Relaxed structures from a DFT study of K in place of Pb at the head-to-tail 90° domain wall on (101) in tetragonal PbTiO3

They can include metastable forms and reference structures, such as a clean host or a free molecule. Learned potentials proposed many of the starting structures, and made any amorphous part.

The defect with the wall at one place (KO156Pb51Ti52, charge -1), relaxed in r2SCAN+rVV10:
260
Lattice="5.7218 7.7498 0 -5.7218 7.7498 0 3.3436 -0.0001 37.0891" pbc="T T T"
O -1.305 1.938 0.44
O -4.178 5.812 0.384
O -1.305 5.812 0.44
O 1.544 5.812 0.384
O -4.178 9.687 0.384
O -1.305 9.687 0.44
O 1.544 9.687 0.384
O -1.305 13.562 0.44
O 0.144 3.875 1.808
O 0.144 7.75 1.808
O 5.865 7.75 1.808
O 0.143 11.625 1.808
Ti -0.05 1.938 2.067
Ti -0.05 5.813 2.067
Ti -0.05 9.688 2.067
Ti -0.05 13.562 2.067
Pb 2.708 3.875 2.201
Pb -3.013 7.75 2.201
Pb 2.708 7.75 2.201
Pb 2.709 11.625 2.201
O 1.491 1.938 3.242
O 1.491 5.813 3.242
O 1.491 9.687 3.242
O 1.491 13.562 3.242
O -1.37 5.812 3.257
O 4.352 5.812 3.257
O -1.37 9.687 3.257
O 4.351 9.688 3.257
O 2.804 3.875 4.66
O -2.918 7.75 4.66
O 2.804 7.75 4.66
O 2.804 11.625 4.66
Ti -3.165 5.813 4.935
Ti 2.557 5.813 4.936
Ti -3.165 9.688 4.935
Ti 2.557 9.688 4.935
Pb -0.421 3.875 5.054
Pb -0.421 7.75 5.054
Pb 5.301 7.75 5.054
Pb -0.421 11.625 5.054
O 1.244 1.938 6.106
O -1.608 5.812 6.103
O 1.244 5.813 6.107
O 4.114 5.813 6.104
O -1.608 9.688 6.103
O 1.244 9.687 6.107
O 4.114 9.688 6.104
O 1.244 13.562 6.106
O -0.308 3.875 7.527
O -0.308 7.75 7.527
O 5.414 7.75 7.527
O -0.308 11.625 7.527
Ti -0.56 1.938 7.802
Ti -0.56 5.813 7.802
Ti -0.56 9.688 7.802
Ti -0.56 13.562 7.802
Pb 2.184 3.875 7.93
Pb -3.538 7.75 7.93
Pb 2.184 7.75 7.929
Pb 2.184 11.625 7.93
O 1.004 1.938 8.963
O -1.872 5.813 8.973
O 1.004 5.813 8.963
O 3.85 5.813 8.974
O -1.872 9.688 8.973
O 1.004 9.687 8.963
O 3.85 9.687 8.974
O 1.004 13.562 8.963
O 2.295 3.876 10.391
O -3.427 7.75 10.391
O 2.297 7.75 10.391
O 2.295 11.625 10.391
Ti 2.053 1.938 10.671
Ti 2.053 5.813 10.671
Ti 2.053 9.688 10.671
Ti 2.053 13.563 10.671
Pb -0.929 3.877 10.8
Pb -0.929 7.751 10.8
Pb 4.793 7.75 10.799
Pb -0.929 11.624 10.8
O 0.728 1.939 11.833
O -2.115 5.813 11.833
O 0.73 5.814 11.834
O 3.608 5.812 11.834
O -2.115 9.688 11.833
O 0.73 9.687 11.834
O 3.608 9.689 11.834
O 0.728 13.562 11.833
O -0.815 7.751 13.249
O -0.814 3.878 13.252
O 4.908 7.751 13.252
O -0.814 11.624 13.252
Ti -1.02 5.814 13.548
Ti 4.702 5.813 13.545
Ti -1.02 9.687 13.548
Ti 4.702 9.688 13.545
Pb 1.725 3.878 13.646
Pb -3.995 7.751 13.646
Pb 1.725 11.624 13.646
Pb 1.723 7.751 13.652
O 0.519 1.942 14.67
O -2.365 5.819 14.718
O 0.518 5.821 14.678
O 3.362 5.814 14.723
O -2.365 9.683 14.719
O 0.518 9.681 14.678
O 3.362 9.688 14.722
O 0.519 13.559 14.67
O 1.879 3.879 16.085
O -3.856 7.751 16.084
O 1.895 7.751 16.102
O 1.879 11.623 16.085
Ti 1.897 1.939 16.372
Ti 1.915 5.812 16.375
Ti 1.915 9.69 16.376
Ti 1.897 13.563 16.372
Pb -0.943 3.865 16.514
Pb -0.961 7.752 16.514
Pb 4.765 7.752 16.519
Pb -0.943 11.639 16.515
O 0.442 1.956 17.532
O -2.411 5.827 17.523
O 3.327 5.803 17.523
O -2.412 9.675 17.523
O 3.327 9.699 17.523
O 0.442 13.546 17.532
O 0.462 5.827 17.557
O 0.462 9.675 17.558
O -0.93 3.883 18.921
O -0.919 7.751 18.949
O 4.856 7.751 18.933
O -0.93 11.62 18.921
K 2.083 7.752 19.145
Ti -0.704 5.807 19.223
Ti 4.975 5.841 19.234
Ti -0.704 9.696 19.223
Ti 4.975 9.662 19.234
Pb 2.251 3.883 19.344
Pb -3.482 7.752 19.336
Pb 2.251 11.621 19.345
O 0.603 1.939 20.388
O -2.264 5.81 20.386
O 0.59 5.787 20.417
O 3.499 5.756 20.427
O -2.264 9.692 20.386
O 0.589 9.716 20.418
O 3.499 9.746 20.427
O 0.604 13.564 20.388
O 2.123 3.866 21.814
O -3.586 7.751 21.798
O 2.124 11.637 21.814
O 2.143 7.751 21.893
Ti 2.411 5.847 22.041
Ti 2.411 9.655 22.041
Ti 2.396 1.946 22.064
Ti 2.396 13.557 22.064
Pb -0.338 3.878 22.166
Pb -0.321 7.751 22.169
Pb 5.377 7.751 22.178
Pb -0.338 11.624 22.166
O 0.826 1.926 23.244
O 0.819 5.796 23.242
O 0.819 9.707 23.242
O 0.827 13.576 23.245
O -2.026 5.813 23.255
O 3.69 5.814 23.263
O -2.026 9.69 23.255
O 3.69 9.689 23.263
O -0.483 3.871 24.677
O -0.474 7.751 24.664
O 5.235 7.751 24.67
O -0.483 11.632 24.677
Ti -0.208 5.811 24.907
Ti 5.507 5.814 24.917
Ti -0.208 9.691 24.907
Ti 5.507 9.688 24.917
Pb 2.77 3.885 25.016
Pb -2.949 7.751 25.024
Pb 2.766 7.751 25.008
Pb 2.77 11.617 25.015
O 1.085 1.935 26.108
O -1.788 5.816 26.092
O 1.087 5.812 26.104
O 3.934 5.816 26.098
O -1.788 9.686 26.092
O 1.087 9.69 26.104
O 3.933 9.686 26.098
O 1.085 13.566 26.108
O 2.63 3.876 27.521
O -3.092 7.751 27.522
O 2.627 7.75 27.528
O 2.63 11.625 27.52
Ti 2.898 1.94 27.763
Ti 2.896 5.815 27.767
Ti 2.896 9.686 27.767
Ti 2.898 13.561 27.763
Pb 0.158 3.876 27.877
Pb 0.157 7.75 27.877
Pb 5.881 7.75 27.88
Pb 0.158 11.625 27.878
O 1.322 1.938 28.946
O 1.32 5.811 28.946
O 1.319 9.69 28.946
O 1.321 13.562 28.946
O -1.526 5.812 28.956
O 4.195 5.813 28.96
O -1.526 9.689 28.956
O 4.195 9.688 28.96
O 0.02 3.875 30.375
O 0.021 7.75 30.372
O 5.743 7.75 30.375
O 0.021 11.625 30.375
Ti 0.284 5.813 30.623
Ti 6.007 5.812 30.623
Ti 0.284 9.688 30.623
Ti 6.007 9.688 30.623
Pb 3.268 3.875 30.734
Pb -2.454 7.75 30.733
Pb 3.269 7.75 30.735
Pb 3.268 11.625 30.734
O 1.59 1.938 31.809
O -1.289 5.813 31.8
O 1.59 5.813 31.809
O 4.433 5.813 31.801
O -1.289 9.687 31.8
O 1.59 9.687 31.809
O 4.433 9.687 31.801
O 1.59 13.563 31.809
O 3.133 3.875 33.227
O -2.589 7.75 33.226
O 3.133 7.75 33.227
O 3.133 11.625 33.226
Ti 3.38 1.937 33.481
Ti 3.381 5.812 33.482
Ti 3.381 9.688 33.482
Ti 3.38 13.562 33.481
Pb 0.647 3.875 33.589
Pb 0.648 7.75 33.59
Pb 6.369 7.75 33.589
Pb 0.647 11.625 33.589
O 1.815 1.937 34.651
O -1.027 5.812 34.667
O 1.815 5.812 34.651
O 4.695 5.812 34.668
O -1.027 9.687 34.667
O 1.815 9.688 34.651
O 4.695 9.687 34.668
O 1.815 13.562 34.651
O 0.498 3.875 36.061
O 0.499 7.75 36.061
O 6.22 7.75 36.061
O 0.498 11.625 36.061
Ti 0.675 5.812 36.336
Ti 6.397 5.812 36.336
Ti 0.675 9.687 36.336
Ti 6.397 9.687 36.336
Pb 3.653 3.875 36.422
Pb -2.069 7.75 36.422
Pb 3.653 7.75 36.422
Pb 3.653 11.625 36.422

The defect with the wall at one place (KO156Pb51Ti52, charge -1), relaxed in r2SCAN+rVV10:
260
Lattice="5.7218 7.7498 0 -5.7218 7.7498 0 2.8701 -0.0001 37.0891" pbc="T T T"
O 1.338 1.938 0.382
O -1.51 5.813 0.437
O 1.339 5.813 0.382
O 4.212 5.812 0.437
O -1.51 9.687 0.437
O 1.339 9.687 0.382
O 4.212 9.687 0.437
O 1.338 13.562 0.381
O -0.061 3.875 1.806
O 5.661 7.75 1.806
O -0.061 7.75 1.806
O -0.061 11.625 1.806
Ti -0.256 1.938 2.064
Ti -0.256 5.812 2.064
Ti -0.256 9.688 2.064
Ti -0.256 13.562 2.064
Pb 2.501 3.875 2.196
Pb -3.221 7.75 2.196
Pb 2.501 7.75 2.196
Pb 2.501 11.625 2.196
O 1.286 1.938 3.24
O 1.286 5.813 3.24
O 1.286 9.687 3.24
O 1.286 13.562 3.24
O -1.575 5.812 3.254
O 4.147 5.812 3.255
O -1.575 9.687 3.255
O 4.147 9.687 3.255
O 2.6 3.875 4.658
O -3.122 7.75 4.658
O 2.6 7.75 4.658
O 2.6 11.625 4.657
Ti -3.369 5.812 4.931
Ti 2.352 5.813 4.931
Ti -3.369 9.687 4.931
Ti 2.352 9.687 4.931
Pb -0.625 3.875 5.049
Pb -0.625 7.75 5.049
Pb 5.097 7.75 5.049
Pb -0.625 11.625 5.049
O 1.041 1.938 6.104
O -1.811 5.812 6.1
O 1.041 5.813 6.105
O 3.911 5.812 6.1
O -1.811 9.687 6.1
O 1.041 9.687 6.105
O 3.911 9.688 6.099
O 1.041 13.562 6.104
O -0.509 3.875 7.523
O -0.509 7.75 7.523
O 5.213 7.75 7.523
O -0.509 11.625 7.524
Ti -0.76 1.938 7.795
Ti -0.761 5.813 7.796
Ti -0.761 9.687 7.796
Ti -0.76 13.562 7.795
Pb 1.985 3.876 7.925
Pb -3.737 7.75 7.925
Pb 1.984 7.75 7.926
Pb 1.985 11.624 7.926
O 0.803 1.938 8.96
O -2.073 5.812 8.967
O 0.802 5.813 8.963
O 3.65 5.813 8.968
O -2.073 9.688 8.967
O 0.802 9.687 8.963
O 3.65 9.687 8.967
O 0.803 13.562 8.96
O 2.1 3.876 10.386
O -3.622 7.75 10.386
O 2.1 7.75 10.387
O 2.1 11.624 10.386
Ti 1.853 1.938 10.663
Ti 1.852 5.813 10.666
Ti 1.852 9.687 10.666
Ti 1.853 13.562 10.663
Pb -1.124 3.875 10.794
Pb -1.124 7.75 10.794
Pb 4.598 7.75 10.793
Pb -1.124 11.626 10.794
O 0.538 1.94 11.831
O -2.307 5.813 11.824
O 0.539 5.813 11.836
O 3.414 5.812 11.824
O -2.307 9.687 11.824
O 0.539 9.687 11.836
O 3.414 9.688 11.824
O 0.538 13.561 11.831
O 4.711 7.751 13.248
O -1.013 3.877 13.25
O -1.014 7.75 13.25
O -1.013 11.624 13.251
Ti -1.254 5.814 13.534
Ti 4.468 5.814 13.533
Ti -1.254 9.688 13.534
Ti 4.468 9.688 13.533
Pb 1.488 3.879 13.665
Pb -4.232 7.751 13.658
Pb 1.488 7.751 13.674
Pb 1.487 11.623 13.665
O 0.304 1.942 14.688
O -2.581 5.814 14.691
O 0.299 5.817 14.703
O 3.146 5.82 14.697
O -2.581 9.688 14.691
O 0.298 9.684 14.703
O 3.147 9.681 14.696
O 0.304 13.56 14.688
O 1.606 3.882 16.114
O -4.117 7.751 16.105
O 1.602 7.751 16.133
O 1.606 11.62 16.114
Ti 1.4 1.94 16.401
Ti 1.392 5.813 16.416
Ti 1.392 9.69 16.417
Ti 1.4 13.563 16.401
Pb -1.58 3.876 16.519
Pb 4.142 3.878 16.519
Pb -1.591 7.752 16.521
Pb 4.142 7.752 16.516
O -2.786 5.814 17.529
O 2.94 5.82 17.548
O -2.786 9.688 17.529
O 2.94 9.682 17.548
O 0.065 1.94 17.576
O 0.061 5.812 17.599
O 0.061 9.69 17.599
O 0.066 13.563 17.576
O 4.299 3.878 18.933
O 4.299 11.624 18.933
O -1.441 7.751 18.967
O 4.323 7.751 18.956
Ti -1.4 5.822 19.242
Ti 4.268 5.818 19.236
K 1.433 7.751 19.155
Ti -1.4 9.682 19.242
Ti 4.268 9.685 19.236
Pb 7.122 7.752 19.346
Pb 1.406 3.865 19.36
Pb 1.407 11.639 19.361
O 2.842 1.948 20.403
O -0.041 5.76 20.432
O 2.877 5.772 20.443
O 5.721 5.806 20.375
O -0.042 9.742 20.433
O 2.877 9.73 20.443
O 5.721 9.696 20.375
O 2.842 13.555 20.403
O 1.458 3.866 21.809
O 7.184 7.751 21.786
O 1.458 11.636 21.809
O 1.469 7.751 21.888
Ti 1.71 5.846 22.04
Ti 1.71 9.656 22.04
Ti 1.704 1.945 22.057
Pb -1.011 7.751 22.144
Ti 1.705 13.558 22.057
Pb -1.044 3.886 22.158
Pb 4.676 7.751 22.175
Pb -1.044 11.617 22.158
O 0.138 5.796 23.242
O 5.867 5.828 23.241
O 0.139 9.707 23.243
O 5.867 9.675 23.241
O 3.008 1.939 23.252
O 2.997 5.814 23.261
O 2.997 9.689 23.261
O 3.009 13.565 23.252
O 4.551 3.881 24.672
O -1.161 7.751 24.659
O 4.545 7.751 24.661
O 4.551 11.621 24.672
Ti -0.899 5.814 24.903
Ti 4.819 5.812 24.91
Ti -0.899 9.688 24.904
Ti 4.819 9.69 24.91
Pb 2.081 3.885 25.009
Pb -3.637 7.751 25.014
Pb 2.078 7.751 25.002
Pb 2.081 11.617 25.009
O 3.246 1.936 26.088
O 0.397 5.813 26.101
O 3.247 5.816 26.094
O 6.118 5.817 26.103
O 0.397 9.689 26.102
O 3.247 9.686 26.094
O 6.117 9.685 26.102
O 3.246 13.566 26.088
O 1.943 3.876 27.517
O 1.941 7.751 27.526
O 7.664 7.751 27.518
O 1.943 11.626 27.517
Ti 2.213 1.939 27.759
Ti 2.212 5.815 27.763
Ti 2.212 9.686 27.762
Ti 2.212 13.562 27.759
Pb -0.526 3.876 27.871
Pb -0.527 7.75 27.872
Pb 5.196 7.75 27.873
Pb -0.526 11.624 27.872
O 0.635 5.811 28.943
O 6.358 5.813 28.942
O 0.635 9.691 28.943
O 6.358 9.689 28.942
O 3.511 1.939 28.953
O 3.51 5.812 28.956
O 3.51 9.688 28.956
O 3.51 13.562 28.953
O 5.059 3.876 30.373
O -0.662 7.75 30.37
O 5.06 7.75 30.372
O 5.059 11.625 30.372
Ti -0.397 5.812 30.62
Ti 5.325 5.813 30.619
Ti -0.397 9.688 30.62
Ti 5.325 9.688 30.619
Pb 2.588 3.875 30.73
Pb -3.134 7.75 30.729
Pb 2.588 7.75 30.73
Pb 2.587 11.625 30.729
O 3.751 1.937 31.797
O 0.908 5.813 31.806
O 3.751 5.813 31.798
O 6.63 5.813 31.806
O 0.908 9.687 31.806
O 3.751 9.687 31.798
O 6.63 9.688 31.806
O 3.751 13.563 31.797
O 2.453 3.875 33.225
O 8.174 7.75 33.225
O 2.452 7.75 33.226
O 2.452 11.625 33.225
Ti 2.701 1.937 33.478
Ti 2.701 5.812 33.478
Ti 2.701 9.687 33.478
Ti 2.701 13.562 33.478
Pb -0.031 3.875 33.585
Pb -0.031 7.75 33.585
Pb 5.69 7.75 33.585
Pb -0.032 11.625 33.585
O 1.135 5.812 34.649
O 6.857 5.812 34.648
O 1.135 9.688 34.649
O 6.857 9.688 34.648
O 4.015 1.937 34.665
O 4.015 5.812 34.666
O 4.014 9.688 34.666
O 4.014 13.562 34.665
O 5.541 3.875 36.059
O -0.181 7.75 36.059
O 5.541 7.75 36.059
O 5.541 11.625 36.059
Ti -0.003 5.812 36.333
Ti 5.718 5.812 36.333
Ti -0.003 9.687 36.333
Ti 5.718 9.687 36.333
Pb 2.975 3.874 36.417
Pb -2.747 7.75 36.417
Pb 2.975 7.75 36.417
Pb 2.975 11.625 36.417

The defect with the wall at one place (KO156Pb51Ti52, charge -1), relaxed in r2SCAN+rVV10:
260
Lattice="5.7218 7.7498 0 -5.7218 7.7498 0 2.6089 -0.0001 37.0891" pbc="T T T"
O 1.327 1.938 0.378
O -1.521 5.813 0.434
O 1.327 5.813 0.379
O 4.2 5.813 0.434
O -1.521 9.688 0.434
O 1.327 9.688 0.379
O 4.2 9.688 0.434
O 1.327 13.563 0.378
O -0.07 3.875 1.802
O 5.652 7.75 1.802
O -0.07 7.75 1.802
O -0.07 11.625 1.802
Ti -0.265 1.938 2.059
Ti -0.265 5.812 2.059
Ti -0.265 9.687 2.059
Ti -0.265 13.562 2.059
Pb 2.491 3.875 2.191
Pb -3.231 7.75 2.191
Pb 2.491 7.75 2.191
Pb 2.491 11.625 2.191
O 1.279 1.938 3.236
O 1.279 5.812 3.236
O 1.279 9.687 3.236
O 1.279 13.562 3.236
O -1.583 5.812 3.252
O 4.139 5.812 3.251
O -1.583 9.687 3.252
O 4.139 9.688 3.251
O 2.597 3.875 4.653
O -3.125 7.75 4.654
O 2.597 7.75 4.653
O 2.597 11.625 4.654
Ti -3.372 5.812 4.926
Ti 2.35 5.813 4.926
Ti -3.372 9.688 4.926
Ti 2.35 9.687 4.926
Pb -0.629 3.875 5.044
Pb -0.629 7.75 5.044
Pb 5.093 7.75 5.043
Pb -0.629 11.625 5.044
O 1.039 1.938 6.101
O -1.813 5.813 6.096
O 1.04 5.813 6.101
O 3.909 5.812 6.096
O -1.813 9.687 6.096
O 1.04 9.687 6.101
O 3.909 9.688 6.096
O 1.039 13.562 6.101
O -0.506 3.875 7.519
O -0.506 7.75 7.519
O 5.217 7.75 7.518
O -0.506 11.625 7.519
Ti -0.757 1.938 7.79
Ti -0.757 5.813 7.791
Ti -0.757 9.687 7.791
Ti -0.757 13.562 7.79
Pb 1.987 3.876 7.92
Pb -3.734 7.75 7.919
Pb 1.987 7.75 7.92
Pb 1.987 11.624 7.92
O 0.808 1.938 8.956
O -2.067 5.812 8.965
O 0.807 5.813 8.958
O 3.656 5.813 8.964
O -2.067 9.688 8.965
O 0.807 9.687 8.958
O 3.656 9.687 8.964
O 0.808 13.562 8.956
O 2.109 3.876 10.382
O -3.613 7.75 10.382
O 2.109 7.75 10.383
O 2.109 11.624 10.382
Ti 1.862 1.938 10.657
Ti 1.861 5.813 10.66
Ti 1.861 9.687 10.66
Ti 1.862 13.562 10.657
Pb -1.115 3.874 10.79
Pb -1.115 7.75 10.79
Pb 4.607 7.75 10.789
Pb -1.115 11.627 10.79
O 0.549 1.94 11.826
O -2.299 5.812 11.821
O 0.549 5.813 11.831
O 3.423 5.813 11.822
O -2.299 9.688 11.821
O 0.549 9.687 11.831
O 3.423 9.688 11.822
O 0.549 13.561 11.826
O -0.999 3.876 13.248
O -1.001 7.75 13.247
O 4.727 7.75 13.244
O -0.999 11.625 13.248
Ti -1.247 5.813 13.528
Ti 4.478 5.814 13.53
Ti -1.247 9.688 13.528
Ti 4.478 9.687 13.53
Pb 1.498 3.877 13.662
Pb -4.221 7.751 13.657
Pb 1.498 7.751 13.669
Pb 1.498 11.624 13.662
O 0.319 1.939 14.685
O -2.564 5.811 14.691
O 0.311 5.816 14.695
O 3.162 5.824 14.695
O -2.564 9.69 14.691
O 0.311 9.685 14.695
O 3.162 9.677 14.695
O 0.319 13.562 14.685
O 1.613 3.881 16.115
O -4.102 7.751 16.11
O 1.602 7.751 16.133
O 1.613 11.621 16.115
Ti 1.384 1.938 16.399
Ti 1.362 5.812 16.408
Ti 1.362 9.69 16.408
Ti 1.385 13.564 16.399
Pb -1.612 3.882 16.533
Pb -1.611 7.751 16.542
Pb 4.111 7.751 16.524
Pb -1.612 11.62 16.533
O -2.786 5.804 17.543
O -2.786 9.698 17.543
O 0.064 1.931 17.567
O 0.049 5.803 17.579
O 2.923 5.828 17.567
O 0.048 9.699 17.579
O 2.923 9.673 17.567
O 0.064 13.57 17.567
O -1.467 3.865 18.954
O -1.522 7.751 18.987
O 4.254 7.751 18.978
O -1.467 11.637 18.954
K 1.249 7.751 19.166
Ti -1.617 5.838 19.282
Ti 4.057 5.809 19.263
Pb 6.812 7.752 19.348
Ti -1.617 9.664 19.282
Ti 4.057 9.694 19.263
Pb 1.078 3.874 19.354
Pb 1.078 11.629 19.354
O -0.178 5.747 20.446
O 5.592 5.81 20.388
O 5.592 9.692 20.388
O -0.178 9.755 20.446
O 2.717 1.943 20.45
O 2.727 5.798 20.469
O 2.727 9.705 20.469
O 2.717 13.559 20.45
O 1.269 3.866 21.824
O 6.983 7.751 21.807
O 1.269 11.637 21.824
O 1.253 7.751 21.896
Ti 1.429 5.843 22.045
Ti 1.428 9.66 22.045
Ti 1.431 1.946 22.064
Ti 1.431 13.557 22.064
Pb 4.369 3.857 22.174
Pb -1.309 7.751 22.154
Pb 4.375 7.751 22.192
Pb 4.369 11.646 22.174
O 2.766 1.938 23.261
O -0.105 5.794 23.253
O 2.752 5.813 23.261
O 5.624 5.824 23.253
O -0.104 9.708 23.253
O 2.752 9.689 23.261
O 5.624 9.678 23.252
O 2.766 13.565 23.261
O 4.287 3.88 24.669
O -1.421 7.751 24.657
O 4.283 7.751 24.657
O 4.287 11.622 24.669
Ti -1.18 5.815 24.907
Ti 4.541 5.811 24.91
Ti -1.18 9.687 24.907
Ti 4.541 9.691 24.91
Pb 1.796 3.886 25.002
Pb -3.921 7.751 25.006
Pb 1.795 7.751 24.995
Pb 1.796 11.615 25.002
O 2.976 1.935 26.091
O 0.123 5.812 26.103
O 2.976 5.816 26.094
O 5.843 5.817 26.103
O 0.123 9.69 26.103
O 2.975 9.686 26.094
O 5.843 9.686 26.103
O 2.976 13.568 26.091
O 1.667 3.876 27.515
O 1.664 7.751 27.523
O 7.386 7.751 27.517
O 1.667 11.626 27.515
Ti 1.933 1.939 27.757
Ti 1.932 5.815 27.759
Ti 1.932 9.686 27.759
Ti 1.933 13.562 27.757
Pb -0.807 3.876 27.871
Pb -0.807 7.75 27.871
Pb 4.916 7.751 27.871
Pb -0.807 11.625 27.871
O 0.357 5.811 28.941
O 6.08 5.813 28.941
O 0.357 9.691 28.941
O 6.08 9.689 28.941
O 3.231 1.939 28.952
O 3.231 5.813 28.954
O 3.231 9.689 28.954
O 3.231 13.563 28.952
O 4.78 3.876 30.37
O -0.94 7.75 30.368
O 4.781 7.751 30.369
O 4.78 11.625 30.37
Ti -0.676 5.813 30.617
Ti 5.046 5.813 30.616
Ti -0.676 9.688 30.617
Ti 5.046 9.688 30.617
Pb 2.308 3.876 30.726
Pb -3.414 7.75 30.725
Pb 2.308 7.75 30.726
Pb 2.308 11.625 30.726
O 3.473 1.937 31.795
O 0.629 5.813 31.804
O 3.473 5.814 31.795
O 6.351 5.813 31.803
O 0.629 9.688 31.804
O 3.473 9.687 31.795
O 6.351 9.688 31.804
O 3.473 13.564 31.795
O 2.176 3.875 33.221
O 2.175 7.75 33.222
O 7.897 7.75 33.221
O 2.175 11.625 33.221
Ti 2.424 1.938 33.474
Ti 2.424 5.813 33.475
Ti 2.424 9.688 33.474
Ti 2.424 13.563 33.474
Pb -0.309 3.875 33.582
Pb -0.309 7.75 33.582
Pb 5.412 7.75 33.581
Pb -0.309 11.625 33.581
O 0.859 5.812 34.646
O 6.581 5.813 34.645
O 0.859 9.688 34.646
O 6.581 9.688 34.645
O 3.738 1.938 34.662
O 3.739 5.813 34.662
O 3.738 9.688 34.662
O 3.738 13.563 34.662
O 5.267 3.875 36.056
O -0.455 7.75 36.056
O 5.267 7.75 36.056
O 5.267 11.625 36.056
Ti -0.277 5.812 36.33
Ti 5.444 5.812 36.33
Ti -0.277 9.687 36.33
Ti 5.444 9.687 36.33
Pb 2.699 3.875 36.413
Pb -3.022 7.75 36.413
Pb 2.699 7.75 36.413
Pb 2.7 11.625 36.413
